Relaxed point defects in InCdNaI4 (Pnma)

Each is one defect in a periodic cell, named by the atoms that it adds and removes. Nearby atoms may have rearranged, and its site needn't be the most stable one. Unless it was free, the lattice is the bulk crystal's, which may come from another functional.

I in place of one Cd atom (Cd11I49In12Na12, charge +2, atomic moments summing to 0.7 μB), loosely relaxed in r2SCAN:
84
Lattice="0 -13.3898 0 -13.9697 0 0 0 0 -16.7669" pbc="T T T"
I -6.025 -13.036 -16.661
I -5.139 -8.09 -16.398
I -5.091 -3.592 -16.295
I -8.755 -12.946 -15.504
I -1.313 -12.272 -15.367
I -1.104 -7.661 -15.399
Cd -7.955 -8.09 -15.155
I -1.041 -3.374 -15.174
Na -12.943 -1.151 -15.165
Na -13.009 -10 -14.977
Na -12.768 -5.545 -14.849
Cd -7.57 -3.81 -14.844
I -10.766 -7.86 -14.123
I -10.356 -3.26 -14.046
I -11.096 -12.466 -13.845
In -3.094 -9.906 -13.725
In -3.127 -5.587 -13.72
In -2.997 -1.138 -13.597
I -7.203 -10.111 -13.239
I -7.049 -5.953 -13.063
I -6.59 -1.572 -13.034
I -0.147 -9.961 -11.831
I -0.102 -5.561 -11.768
I -0.154 -1.076 -11.763
In -9.181 -1.346 -11.688
In -9.983 -9.994 -11.457
In -10.14 -5.752 -11.341
I -3.725 -12.216 -11.014
I -3.701 -7.776 -10.961
I -3.672 -3.393 -10.885
Na -5.894 -9.958 -10.313
Na -5.855 -5.623 -10.113
Cd -0.975 -12.175 -10
I -8.142 -12.458 -9.93
Cd -0.953 -7.738 -9.937
Cd -0.931 -3.331 -9.946
Na -5.615 -1.141 -9.927
I -8.208 -7.825 -9.682
I -8.273 -3.365 -9.683
I -12.201 -12.138 -8.74
I -12.173 -7.67 -8.621
I -12.276 -3.276 -8.569
I -1.655 -9.93 -7.951
I -1.719 -5.538 -7.887
I -1.743 -0.998 -7.922
I -5.786 -10.024 -7.17
I -5.9 -5.47 -7.047
I -5.846 -1.061 -6.886
Na -8.107 -12.161 -6.763
Cd -13.026 -0.824 -6.783
Cd -12.905 -9.92 -6.656
Cd -12.999 -5.527 -6.662
Na -7.993 -7.848 -6.602
Na -8.082 -3.202 -6.45
In -3.644 -12.14 -5.702
I -10.161 -9.951 -5.583
In -3.839 -7.742 -5.62
In -3.817 -3.346 -5.55
I -10.421 -1.057 -5.456
I -10.359 -5.101 -5.139
I -13.829 -12.087 -4.86
I -13.749 -7.687 -4.796
I -13.959 -3.206 -4.786
I -7.017 -12.087 -3.742
I -6.733 -7.553 -3.647
I -6.507 -3.461 -3.55
In -11.552 -3.109 -3.131
I -3.123 -0.972 -2.868
I -3.379 -10.046 -2.817
In -10.711 -7.831 -2.791
In -10.686 -12.217 -2.699
I -3.092 -5.627 -2.712
Cd -5.942 -0.974 -2.413
Cd -6.14 -9.835 -1.931
Na -1.174 -7.877 -1.767
Na -1.243 -12.032 -1.744
I -9.488 -2.144 -1.624
Na -1.429 -3.313 -1.466
I -13.148 -1.027 -1.544
Cd -5.727 -5.738 -1.425
I -12.614 -5.203 -1.421
I -12.836 -9.958 -1.333
I -8.765 -9.755 -0.745
I -8.487 -5.715 -0.217

I in place of one Cd atom (Cd11I49In12Na12, charge -2, atomic moments summing to 0.7 μB), relaxed in r2SCAN:
84
Lattice="0 -13.3898 0 -13.9697 0 0 0 0 -16.7669" pbc="T T T"
I -5.22 -12.272 -16.467
I -5.096 -7.748 -16.38
I -5.083 -3.407 -16.387
I -10.728 -12.116 -15.738
I -1.175 -12.287 -15.344
I -1.15 -7.802 -15.34
I -1.099 -3.284 -15.309
Na -12.873 -10.031 -15.197
Cd -7.907 -7.884 -15.168
Cd -7.904 -3.356 -15.24
Na -12.872 -5.546 -14.984
Na -12.735 -0.959 -15.024
I -10.762 -7.789 -14.232
I -10.674 -3.286 -14.093
In -3.251 -10.066 -13.897
In -3.139 -5.548 -13.886
In -3.231 -1.099 -13.914
I -7.027 -1.154 -13.35
I -7.212 -9.996 -13.296
I -7.205 -5.581 -13.302
I -11.397 -12.81 -12.258
I -0.32 -10.087 -11.868
I -0.284 -5.578 -11.88
I -0.636 -1.199 -11.812
In -9.368 -1.301 -11.571
In -9.979 -9.957 -11.498
In -10.154 -5.694 -11.411
I -3.811 -7.811 -11.096
I -3.903 -12.224 -11.024
I -3.945 -3.443 -11.031
Na -6.006 -9.963 -10.247
Na -5.925 -5.662 -10.195
Cd -1.055 -7.843 -10.053
Na -5.835 -1.146 -10.08
Cd -1.137 -12.283 -9.954
Cd -1.185 -3.397 -9.934
I -8.16 -12.371 -9.784
I -8.179 -7.725 -9.694
I -8.193 -3.434 -9.669
I -12.298 -7.801 -8.855
I -12.345 -3.289 -8.843
I -12.396 -12.243 -8.629
I -1.775 -10 -7.964
I -1.747 -5.604 -7.978
I -1.81 -1.125 -7.885
I -5.821 -10.045 -7.067
I -5.762 -5.537 -7.076
I -5.812 -1.122 -6.974
Cd -12.874 -5.559 -6.872
Cd -12.974 -10.091 -6.62
Na -8.022 -7.795 -6.573
Cd -12.978 -1.084 -6.634
Na -8.085 -12.272 -6.546
Na -8.025 -3.318 -6.482
I -10.13 -5.562 -5.846
I -10.178 -10.021 -5.727
I -10.191 -1.106 -5.721
In -3.826 -7.794 -5.553
In -3.787 -12.256 -5.475
In -3.769 -3.357 -5.508
I -13.726 -7.736 -4.974
I -13.724 -3.409 -4.931
I -13.892 -12.283 -4.849
I -6.648 -12.268 -3.587
I -6.525 -7.728 -3.636
I -6.526 -3.388 -3.579
In -10.742 -7.822 -2.984
In -10.746 -3.295 -2.951
I -3.087 -10.003 -2.751
I -3.087 -1.134 -2.754
I -3.036 -5.564 -2.738
In -10.442 -12.228 -2.017
Na -1.024 -12.297 -1.749
Na -1.038 -7.728 -1.742
Cd -5.811 -5.591 -1.673
Na -1.029 -3.377 -1.704
Cd -5.782 -10.109 -1.64
I -12.864 -9.91 -1.61
Cd -5.805 -1.049 -1.637
I -12.798 -1.22 -1.495
I -12.712 -5.563 -1.35
I -8.483 -9.638 -0.734
I -8.514 -1.443 -0.645
I -8.56 -5.581 -0.445

I in place of one In atom (Cd12I49In11Na12, charge +2), relaxed in r2SCAN:
84
Lattice="0 -13.3898 0 -13.9697 0 0 0 0 -16.7669" pbc="T T T"
I -5.402 -7.77 -16.483
I -5.299 -12.169 -16.315
I -5.29 -3.324 -16.281
I -1.178 -12.263 -15.459
I -1.221 -7.778 -15.471
I -1.173 -3.341 -15.378
Cd -8.118 -12.212 -15.056
Na -12.929 -10.011 -15.067
Na -12.896 -5.554 -15.066
Cd -8.122 -3.304 -15.067
Cd -8.109 -7.76 -15
Na -12.888 -1.083 -15.011
I -10.833 -3.301 -13.971
I -10.819 -12.255 -13.925
In -3.069 -10.015 -13.856
I -10.828 -7.736 -13.9
In -3.031 -1.076 -13.868
In -3.109 -5.558 -13.834
I -7.189 -10.008 -13.27
I -7.206 -5.506 -13.263
I -7.249 -1.071 -13.261
I -0.113 -10.019 -11.97
I -0.108 -1.105 -11.959
I -0.112 -5.583 -11.92
In -10.174 -5.565 -11.345
In -10.131 -0.996 -11.271
In -10.071 -10.038 -11.187
I -3.632 -12.185 -11.087
I -3.658 -7.806 -11.084
I -3.679 -3.348 -11.121
Na -5.721 -0.966 -10.621
Na -5.774 -9.966 -10.226
Na -5.674 -5.611 -10.19
Cd -0.858 -12.256 -10.103
Cd -0.896 -7.844 -10.068
Cd -0.878 -3.367 -10.104
I -7.998 -7.731 -9.893
I -7.926 -12.181 -9.637
I -7.805 -3.383 -9.439
I -12.096 -12.299 -8.876
I -12.121 -7.809 -8.861
I -12.052 -3.37 -8.819
I -1.562 -10.08 -8.087
I -1.593 -5.571 -8.067
I -1.51 -1.22 -8.127
I -5.948 -1.724 -7.626
Na -8.303 -7.834 -6.894
Cd -12.895 -5.59 -6.854
Cd -12.893 -10.086 -6.799
I -5.687 -9.703 -6.794
Cd -12.76 -1.141 -6.842
I -5.529 -5.752 -6.647
Na -7.905 -12.236 -6.477
Na -8.151 -3.551 -6.239
I -4.469 -13.387 -5.965
I -10.155 -10.085 -5.785
I -10.209 -5.689 -5.689
I -10.039 -1.113 -5.684
In -3.22 -3.015 -5.309
I -13.685 -12.363 -4.997
I -13.753 -7.831 -4.988
I -13.659 -3.34 -4.923
In -4.942 -7.836 -4.788
I -7.361 -7.744 -3.359
I -6.74 -3.233 -3.401
I -7.101 -12.204 -3.245
I -3.608 -9.837 -3.15
In -10.828 -12.259 -3.019
In -11.074 -7.909 -3.02
I -3.515 -5.847 -3.001
In -10.784 -3.404 -2.893
I -3.153 -1.183 -2.395
Na -0.938 -12.457 -1.85
Na -1.193 -7.844 -1.854
Na -0.932 -3.273 -1.697
I -12.984 -10.064 -1.492
I -12.891 -5.627 -1.476
Cd -5.974 -1.007 -1.529
Cd -6.233 -10.085 -1.448
Cd -6.142 -5.371 -1.432
I -12.656 -1.16 -1.374
I -8.86 -5.508 -0.296
I -8.711 -1.081 -0.286
I -8.934 -9.976 -0.218

I in place of one In atom (Cd12I49In11Na12, charge -2), relaxed in r2SCAN:
84
Lattice="0 -13.3898 0 -13.9697 0 0 0 0 -16.7669" pbc="T T T"
I -5.488 -12.277 -16.11
I -5.432 -7.735 -16.15
I -5.434 -3.426 -16.147
I -1.233 -12.275 -15.459
I -1.211 -7.779 -15.356
I -1.207 -3.384 -15.358
Na -12.97 -10.057 -15.16
Na -12.97 -1.102 -15.161
Cd -8.177 -7.749 -15.1
Na -12.936 -5.59 -15.072
Cd -8.181 -3.407 -15.097
Cd -8.19 -12.272 -15.017
I -10.936 -12.274 -14.077
I -10.926 -7.823 -14.119
I -10.932 -3.341 -14.118
In -3.19 -10.079 -13.997
In -3.189 -1.08 -13.998
In -3.279 -5.578 -13.848
I -7.384 -10.007 -13.2
I -7.408 -5.581 -13.183
I -7.386 -1.152 -13.201
I -0.257 -10.022 -11.988
I -0.255 -1.138 -11.987
I -0.264 -5.58 -11.915
In -10.183 -10.014 -11.271
In -10.176 -5.581 -11.276
In -10.187 -1.144 -11.271
I -3.821 -12.274 -11.132
I -3.842 -7.793 -11.102
I -3.84 -3.365 -11.098
Cd -1.032 -12.277 -10.175
Na -5.958 -10.034 -10.243
Na -5.96 -1.126 -10.247
Cd -1.077 -7.795 -10.069
Cd -1.074 -3.365 -10.066
Na -5.863 -5.578 -9.888
I -8.238 -12.275 -9.822
I -8.221 -7.769 -9.797
I -8.223 -3.394 -9.801
I -12.211 -12.275 -8.964
I -12.202 -7.779 -8.9
I -12.203 -3.376 -8.898
I -1.589 -10.029 -8.116
I -1.591 -1.138 -8.113
I -1.651 -5.582 -8.017
I -5.857 -10.007 -7.185
I -5.86 -1.156 -7.19
Cd -12.745 -9.988 -6.902
I -5.651 -5.578 -6.856
Cd -12.752 -1.168 -6.9
Cd -12.9 -5.578 -6.803
Na -7.848 -12.276 -6.614
Na -7.827 -7.711 -6.639
Na -7.834 -3.45 -6.644
I -9.99 -9.973 -5.84
I -10.141 -5.581 -5.773
I -9.992 -1.186 -5.841
In -3.548 -9.123 -5.263
In -3.567 -2.069 -5.261
I -13.268 -12.272 -5.059
I -3.137 -12.285 -5.103
I -13.644 -7.839 -4.971
I -13.647 -3.319 -4.971
I -6.74 -7.843 -3.379
I -6.738 -3.315 -3.376
I -6.834 -12.276 -3.324
In -10.66 -12.272 -2.984
In -10.781 -7.859 -3.017
In -10.783 -3.3 -3.015
I -3.186 -5.582 -2.549
Na -1.255 -12.282 -2.429
I -3.223 -9.963 -1.815
I -3.222 -1.204 -1.813
Na -1.088 -7.732 -1.715
Na -1.084 -3.433 -1.72
Cd -5.905 -5.58 -1.598
I -12.846 -10.085 -1.548
Cd -6.071 -10.048 -1.543
I -12.756 -5.581 -1.465
I -12.844 -1.076 -1.55
Cd -6.069 -1.111 -1.533
I -8.772 -5.577 -0.433
I -8.815 -10.013 -0.336
I -8.817 -1.145 -0.335

I in place of one In atom (Cd12I49In11Na12, charge -4), relaxed in r2SCAN:
84
Lattice="0 -13.3898 0 -13.9697 0 0 0 0 -16.7669" pbc="T T T"
I -5.49 -12.212 -16.153
I -5.427 -7.789 -16.211
I -5.431 -3.493 -16.132
I -1.254 -7.729 -15.532
I -1.247 -3.511 -15.494
I -1.236 -12.26 -15.367
Na -13.044 -10.009 -15.129
Cd -8.225 -7.776 -15.147
Cd -8.197 -3.459 -15.114
Na -13.058 -1.187 -15.113
Cd -8.193 -12.276 -15.033
Na -13.002 -5.609 -15.028
I -10.973 -7.797 -14.167
I -10.954 -3.406 -14.178
I -10.971 -12.297 -14.113
In -3.156 -5.611 -13.799
In -3.01 -1.137 -13.772
In -2.964 -10.043 -13.648
I -7.542 -9.966 -13.264
I -7.532 -1.232 -13.277
I -7.414 -5.638 -13.186
I -0.063 -1.41 -12.073
I -0.019 -9.69 -12.027
I -4.726 -12.308 -11.93
I -0.276 -5.616 -11.859
In -10.19 -5.618 -11.272
In -10.341 -1.15 -11.256
In -10.348 -10.064 -11.243
I -3.838 -3.375 -11.02
I -3.832 -7.848 -10.932
Cd -1.74 -12.205 -10.284
Na -6.051 -1.152 -10.289
Na -5.999 -10.108 -10.19
Cd -0.979 -3.354 -10.064
Na -5.871 -5.608 -9.978
Cd -1.01 -7.876 -9.935
I -8.311 -12.296 -9.803
I -8.181 -7.806 -9.814
I -8.196 -3.451 -9.826
I -12.215 -12.261 -8.876
I -12.059 -7.748 -8.792
I -12.036 -3.442 -8.821
I -1.552 -5.589 -7.953
I -1.484 -1.414 -7.966
I -1.547 -9.754 -7.768
I -5.837 -1.218 -7.238
I -5.773 -10.018 -7.106
Cd -12.738 -10.059 -6.909
I -5.623 -5.636 -6.9
Cd -12.712 -1.09 -6.943
Na -7.87 -7.782 -6.685
Cd -12.789 -5.571 -6.741
Na -7.826 -12.301 -6.637
Na -7.838 -3.439 -6.638
I -9.962 -9.997 -5.764
I -9.956 -1.178 -5.779
I -9.994 -5.584 -5.672
In -3.821 -8.096 -5.434
In -3.468 -2.14 -5.289
I -3.085 -12.541 -5.17
I -13.229 -12.28 -4.964
I -13.486 -3.333 -4.875
I -13.498 -7.775 -4.849
I -6.808 -12.235 -3.398
I -6.761 -7.802 -3.4
I -6.737 -3.324 -3.373
In -10.735 -3.286 -2.951
In -10.65 -12.279 -2.947
In -10.756 -7.882 -2.943
Na -1.34 -12.302 -2.564
I -3.188 -5.564 -2.611
I -3.233 -9.89 -2.154
Na -1.029 -7.729 -1.855
Na -1.014 -3.445 -1.862
I -3.22 -1.222 -1.711
Cd -6.05 -1.037 -1.626
I -12.856 -10.106 -1.509
Cd -6.026 -10.047 -1.526
Cd -5.884 -5.56 -1.535
I -12.848 -1.078 -1.485
I -12.694 -5.579 -1.421
I -8.782 -5.598 -0.467
I -8.837 -10.036 -0.427
I -8.773 -1.129 -0.41

I in place of one In atom (Cd12I49In11Na12, charge +1, atomic moments summing to 0.7 μB), loosely relaxed in r2SCAN:
84
Lattice="0 -13.3898 0 -13.9697 0 0 0 0 -16.7669" pbc="T T T"
I -5.354 -12.204 -16.266
I -5.372 -7.777 -16.341
I -5.343 -3.314 -16.279
I -1.192 -12.245 -15.46
I -1.175 -7.773 -15.43
I -1.187 -3.342 -15.392
Cd -8.128 -12.179 -15.089
Na -12.885 -10.002 -15.055
Na -12.889 -5.548 -15.071
Cd -8.131 -3.334 -15.13
Na -12.884 -1.085 -15.082
Cd -8.075 -7.76 -14.99
I -10.835 -12.239 -13.976
I -10.844 -3.309 -14.036
In -3.087 -10.006 -13.866
I -10.805 -7.703 -13.9
In -3.036 -1.073 -13.902
In -3.126 -5.552 -13.831
I -7.313 -1.077 -13.296
I -7.223 -10.006 -13.214
I -7.212 -5.494 -13.237
I -0.126 -10.014 -11.966
I -0.12 -1.1 -11.991
I -0.141 -5.573 -11.918
In -10.073 -5.523 -11.356
In -10.153 -0.978 -11.288
In -10.091 -10.013 -11.201
I -3.647 -12.161 -11.099
I -3.69 -7.795 -11.083
I -3.713 -3.348 -11.121
Na -5.731 -0.93 -10.684
Cd -0.871 -12.265 -10.1
Na -5.785 -9.963 -10.141
Cd -0.928 -7.831 -10.056
Cd -0.908 -3.355 -10.101
Na -5.678 -5.606 -10.03
I -8.055 -7.718 -9.861
I -8.004 -12.197 -9.696
I -7.893 -3.312 -9.556
I -12.107 -12.289 -8.889
I -12.142 -7.79 -8.864
I -12.082 -3.38 -8.83
I -1.52 -1.191 -8.157
I -1.574 -10.069 -8.074
I -1.627 -5.582 -8.053
I -6.011 -1.676 -7.656
I -5.735 -9.851 -6.893
Cd -12.873 -10.06 -6.813
Na -8.188 -7.822 -6.795
I -5.671 -5.705 -6.76
Cd -12.918 -5.6 -6.825
Cd -12.791 -1.15 -6.84
Na -7.892 -12.244 -6.496
Na -8.149 -3.551 -6.285
I -4.519 -0.097 -5.904
I -10.134 -10.081 -5.776
I -10.206 -5.683 -5.678
I -10.047 -1.116 -5.731
In -3.555 -3.228 -5.107
I -13.675 -12.334 -5.014
In -4.526 -7.936 -5.018
I -13.73 -7.847 -4.967
I -13.681 -3.354 -4.95
I -7.015 -7.751 -3.384
I -6.704 -3.257 -3.441
I -7.068 -12.162 -3.242
In -10.851 -12.305 -2.999
In -10.953 -7.896 -2.993
In -10.873 -3.363 -2.908
I -3.44 -9.996 -2.839
I -3.326 -5.681 -2.686
I -3.206 -1.152 -2.369
Na -1.096 -12.293 -1.882
Na -1.147 -7.889 -1.81
Na -1.075 -3.392 -1.736
Cd -6.022 -0.993 -1.553
I -12.887 -10.07 -1.461
Cd -6.09 -10.038 -1.469
I -12.839 -5.62 -1.472
Cd -6.028 -5.456 -1.464
I -12.827 -1.152 -1.46
I -8.783 -5.544 -0.367
I -8.852 -9.924 -0.251
I -8.775 -1.081 -0.343

I in place of one In atom (Cd12I49In11Na12, charge -1, atomic moments summing to 0.7 μB), loosely relaxed in r2SCAN:
84
Lattice="0 -13.3898 0 -13.9697 0 0 0 0 -16.7669" pbc="T T T"
I -5.426 -12.202 -16.119
I -5.378 -7.709 -16.128
I -5.378 -3.392 -16.146
I -1.216 -12.245 -15.497
I -1.207 -7.767 -15.447
I -1.193 -3.35 -15.38
Na -12.949 -10.025 -15.144
Cd -8.199 -7.695 -15.077
Na -12.94 -5.551 -15.082
Cd -8.129 -3.37 -15.073
Na -12.944 -1.084 -15.129
Cd -8.175 -12.252 -15.011
I -10.884 -3.312 -14.154
I -10.917 -12.253 -14.055
I -10.944 -7.775 -14.102
In -3.105 -10.028 -13.909
In -3.129 -1.076 -13.917
In -3.18 -5.56 -13.818
I -7.385 -9.959 -13.232
I -7.368 -5.566 -13.187
I -7.341 -1.115 -13.225
I -0.235 -10.021 -11.993
I -0.224 -1.101 -12.007
I -0.242 -5.589 -11.942
In -10.205 -9.97 -11.278
In -10.176 -5.569 -11.277
In -10.204 -1.13 -11.319
I -3.787 -12.268 -11.093
I -3.811 -7.778 -11.073
I -3.812 -3.343 -11.116
Na -5.94 -10.019 -10.384
Na -5.929 -1.113 -10.189
Cd -1.012 -12.251 -10.117
Cd -1.011 -3.372 -10.116
Cd -1.04 -7.809 -10.045
I -8.205 -12.241 -9.915
Na -5.837 -5.551 -9.91
I -8.186 -3.369 -9.882
I -8.168 -7.748 -9.771
I -12.195 -12.265 -8.953
I -12.176 -7.759 -8.905
I -12.154 -3.379 -8.905
I -1.559 -1.201 -8.168
I -1.58 -10.002 -8.089
I -1.636 -5.559 -8.039
I -5.917 -9.944 -7.254
I -5.967 -1.13 -7.121
Cd -12.773 -9.98 -6.893
Cd -12.796 -1.141 -6.89
Na -8.052 -12.258 -6.8
Cd -12.892 -5.548 -6.829
I -5.676 -5.463 -6.822
Na -8.002 -3.392 -6.762
Na -7.894 -7.618 -6.617
I -9.999 -9.942 -5.847
I -10.131 -5.538 -5.766
I -10.048 -1.142 -5.826
I -3.013 -12.606 -5.365
In -3.971 -2.931 -5.392
I -13.285 -12.239 -5.003
I -13.628 -7.8 -4.989
I -13.652 -3.304 -4.97
In -4.585 -10.431 -4.694
I -6.747 -3.259 -3.384
I -6.749 -12.123 -3.321
I -6.742 -7.835 -3.314
In -10.692 -12.225 -2.992
In -10.765 -7.814 -3.04
In -10.778 -3.291 -3.036
I -3.193 -5.547 -2.587
Na -1.085 -12.297 -2.086
I -3.182 -9.957 -1.984
I -3.197 -1.181 -1.991
Na -1.021 -7.677 -1.853
Na -1.043 -3.398 -1.742
Cd -5.89 -5.537 -1.583
I -12.798 -10.035 -1.533
I -12.715 -5.547 -1.469
I -12.76 -1.07 -1.512
Cd -5.969 -1.132 -1.44
Cd -6.069 -9.911 -1.257
I -8.72 -5.543 -0.424
I -8.724 -1.055 -0.38
I -8.845 -9.982 -0.298

I in place of one In atom (Cd12I49In11Na12, charge -3, atomic moments summing to 0.6 μB), loosely relaxed in r2SCAN:
84
Lattice="0 -13.3898 0 -13.9697 0 0 0 0 -16.7669" pbc="T T T"
I -5.416 -7.724 -16.178
I -5.425 -3.424 -16.16
I -5.472 -12.284 -16.13
I -1.254 -12.27 -15.456
I -1.218 -7.775 -15.379
I -1.198 -3.397 -15.385
Na -12.984 -10.06 -15.125
Cd -8.158 -7.746 -15.106
Na -12.931 -5.598 -15.064
Cd -8.167 -3.41 -15.104
Na -12.976 -1.097 -15.148
Cd -8.181 -12.272 -15.04
I -10.916 -12.27 -14.054
I -10.921 -7.83 -14.142
I -10.913 -3.35 -14.104
In -3.179 -10.049 -13.958
In -3.156 -1.108 -13.971
In -3.274 -5.595 -13.853
I -7.359 -10.003 -13.23
I -7.386 -5.587 -13.197
I -7.381 -1.148 -13.206
I -0.323 -9.992 -12.014
I -0.255 -1.144 -11.998
I -0.355 -5.624 -11.944
I -3.832 -12.242 -11.2
In -10.212 -9.995 -11.249
In -10.188 -5.607 -11.246
I -3.848 -3.409 -11.154
In -10.189 -1.143 -11.213
I -3.873 -7.816 -11.096
Na -5.961 -10.053 -10.238
Na -5.902 -1.139 -10.237
Cd -1.033 -12.294 -10.117
Cd -1.1 -7.801 -10.036
Cd -1.073 -3.386 -10.037
Na -5.856 -5.586 -9.877
I -8.216 -12.274 -9.817
I -8.189 -7.768 -9.777
I -8.215 -3.402 -9.785
I -12.194 -12.127 -9.079
I -12.231 -3.568 -8.996
I -12.225 -7.797 -8.888
I -1.766 -1.169 -8.231
I -1.651 -10.001 -8.115
I -1.702 -5.613 -8.012
I -5.849 -10.012 -7.174
I -5.862 -1.163 -7.185
Cd -12.734 -9.996 -6.908
Cd -12.713 -1.151 -6.908
I -5.653 -5.57 -6.842
Cd -12.914 -5.543 -6.801
Na -7.849 -12.294 -6.608
Na -7.836 -7.697 -6.628
Na -7.847 -3.436 -6.611
I -9.951 -9.965 -5.847
I -10.132 -5.565 -5.758
I -9.853 -1.14 -5.587
In -3.5 -2.029 -5.272
In -3.518 -9.147 -5.249
I -3.157 -12.3 -5.108
I -13.24 -12.112 -4.99
I -13.649 -7.821 -4.977
I -13.728 -3.436 -4.901
I -6.739 -7.86 -3.389
I -6.731 -3.315 -3.368
I -6.831 -12.271 -3.32
In -10.675 -12.253 -3.08
In -10.829 -3.277 -3.107
In -10.829 -7.879 -3.007
I -3.177 -5.582 -2.588
Na -1.238 -12.248 -2.44
I -3.208 -9.96 -1.809
Na -1.071 -7.722 -1.753
Na -1.036 -3.445 -1.788
I -3.209 -1.206 -1.82
Cd -5.881 -5.581 -1.615
I -12.87 -1.043 -1.559
Cd -6.079 -10.06 -1.549
I -12.846 -10.028 -1.45
Cd -6.073 -1.104 -1.545
I -12.741 -5.622 -1.405
I -8.754 -5.582 -0.429
I -8.806 -10.014 -0.327
I -8.815 -1.137 -0.331

Na in place of one I atom (Cd12I47In12Na13, charge +2), relaxed in r2SCAN:
84
Lattice="0 -13.3898 0 -13.9697 0 0 0 0 -16.7669" pbc="T T T"
I -5.232 -12.314 -16.253
I -5.243 -7.83 -16.304
I -5.277 -3.404 -16.259
I -1.197 -12.309 -15.428
I -1.203 -7.851 -15.425
I -1.201 -3.358 -15.432
Cd -7.975 -12.32 -15.153
Na -13 -10.071 -15.182
Cd -7.979 -7.845 -15.174
Cd -8.017 -3.38 -15.059
Na -12.96 -1.175 -15.088
Na -12.989 -5.596 -15.047
I -10.845 -12.289 -14.267
I -10.819 -7.884 -14.194
I -10.801 -3.381 -14.015
In -3.158 -10.082 -13.933
In -3.148 -5.589 -13.927
In -3.165 -1.141 -13.914
I -7.294 -10.113 -13.241
I -7.263 -5.657 -13.249
I -7.295 -1.089 -13.177
In -10.352 -10.1 -12.042
I -0.196 -10.087 -11.928
I -0.163 -5.592 -11.944
I -0.202 -1.1 -11.92
In -10.35 -1.332 -11.468
I -3.724 -7.754 -11.158
In -10.078 -5.692 -11.25
I -3.865 -12.299 -11.066
I -3.702 -3.418 -11.126
Na -5.732 -1.322 -10.177
Cd -1.077 -12.29 -10.099
Cd -1.006 -7.801 -10.124
Na -5.843 -5.556 -10.129
Cd -0.974 -3.375 -10.069
Na -5.502 -9.89 -9.923
I -8.175 -3.361 -9.846
I -8.019 -7.935 -9.724
I -12.218 -3.339 -8.869
I -12.172 -12.267 -8.826
Na -10.035 -9.976 -8.803
I -12.253 -7.821 -8.841
I -1.7 -10.077 -8.072
I -1.638 -1.089 -8.052
I -1.628 -5.601 -8.031
I -5.858 -1.068 -7.079
I -5.709 -5.559 -6.974
I -5.891 -10.189 -6.897
Cd -12.906 -5.566 -6.769
Cd -12.904 -1.164 -6.793
Cd -13.05 -10.081 -6.68
Na -8.02 -3.377 -6.685
Na -7.896 -7.74 -6.485
Na -7.974 -12.406 -6.086
I -10.145 -10.053 -5.763
I -10.149 -5.602 -5.807
I -10.164 -1.181 -5.771
In -3.8 -12.355 -5.367
In -3.85 -3.308 -5.374
In -3.822 -7.833 -5.348
I -13.698 -12.333 -4.927
I -13.71 -7.818 -4.932
I -13.716 -3.366 -4.939
I -6.713 -3.349 -3.456
I -6.694 -7.841 -3.442
I -6.622 -12.335 -3.325
In -10.779 -3.397 -3
In -10.803 -12.349 -2.879
In -10.787 -7.771 -2.92
I -3.183 -5.599 -2.665
I -3.146 -10.073 -2.626
I -3.143 -1.156 -2.561
Na -1.036 -12.304 -1.795
Na -1.037 -7.833 -1.799
Na -1.032 -3.379 -1.801
Cd -5.935 -5.586 -1.624
I -12.737 -10.071 -1.502
Cd -5.853 -10.048 -1.526
Cd -5.874 -1.21 -1.505
I -12.755 -5.606 -1.419
I -12.731 -1.147 -1.449
I -8.635 -10.064 -0.394
I -8.681 -5.606 -0.374
I -8.661 -1.172 -0.331

Na in place of one I atom (Cd12I47In12Na13, charge -2), relaxed in r2SCAN:
84
Lattice="0 -13.3898 0 -13.9697 0 0 0 0 -16.7669" pbc="T T T"
I -5.313 -7.835 -16.285
I -5.316 -3.356 -16.265
I -5.311 -12.251 -16.22
I -1.21 -7.833 -15.514
I -1.306 -3.397 -15.451
I -1.194 -12.261 -15.354
Cd -8.098 -12.271 -15.138
Cd -8.104 -7.806 -15.137
Cd -8.101 -3.35 -15.148
Na -12.994 -10.014 -14.967
Na -13.044 -5.561 -15.027
Na -13.049 -1.186 -14.966
I -10.863 -12.283 -14.134
I -10.872 -7.787 -14.102
I -10.873 -3.359 -14.138
In -3.252 -5.702 -14.03
In -3.314 -0.992 -13.829
In -3.103 -10.094 -13.608
I -7.32 -5.595 -13.29
I -7.38 -10.043 -13.235
I -7.369 -1.125 -13.244
I -0.419 -5.714 -12.002
I -0.337 -1.184 -11.959
I -0.221 -10.06 -11.853
I -4.119 -3.478 -11.507
In -10.269 -9.923 -11.429
In -10.18 -1.244 -11.432
I -4.103 -12.336 -11.308
In -10.233 -5.541 -11.242
I -3.932 -7.831 -11.084
Cd -1.346 -3.496 -10.476
Na -5.919 -10.108 -10.104
Na -5.97 -5.612 -10.135
Cd -1.143 -8.083 -9.957
Na -5.793 -1.148 -9.974
I -8.201 -7.816 -9.8
I -8.179 -3.31 -9.757
I -8.379 -12.275 -9.606
I -12.179 -7.51 -9.021
I -12.318 -3.444 -9.027
Cd -13.572 -0.714 -8.945
I -2.26 -1.903 -8.258
I -2.145 -10.175 -8.068
I -1.748 -5.879 -8.034
Na -10.825 -12.47 -7.833
Cd -13.661 -11.691 -7.744
I -5.706 -5.517 -7.004
I -5.812 -9.95 -6.936
Cd -12.223 -9.638 -6.877
Cd -12.973 -5.441 -6.81
I -5.738 -1.107 -6.84
Na -7.946 -7.667 -6.661
Na -7.979 -3.286 -6.585
Na -7.724 -12.297 -6.281
I -10.113 -5.512 -5.853
I -10.008 -1.063 -5.759
In -3.644 -7.835 -5.604
I -9.671 -9.961 -5.451
In -3.656 -3.356 -5.409
In -3.579 -12.184 -5.283
I -13.533 -7.759 -4.925
I -13.764 -3.393 -4.933
I -0.15 -12.508 -4.773
I -6.689 -7.762 -3.45
I -6.718 -3.345 -3.425
I -6.682 -12.244 -3.321
In -11.207 -12.367 -3.219
In -10.981 -3.301 -3.207
In -10.759 -7.737 -2.909
I -3.153 -10.022 -2.577
I -3.139 -5.602 -2.56
I -3.185 -1.113 -2.537
Na -0.94 -7.789 -1.858
Na -1.011 -3.391 -1.834
Na -1.039 -12.249 -1.697
Cd -5.919 -9.975 -1.566
Cd -5.92 -5.57 -1.615
Cd -5.923 -1.133 -1.536
I -12.727 -10.001 -1.385
I -12.713 -5.561 -1.373
I -12.805 -1.161 -1.329
I -8.718 -10.016 -0.403
I -8.714 -5.574 -0.414
I -8.709 -1.105 -0.404
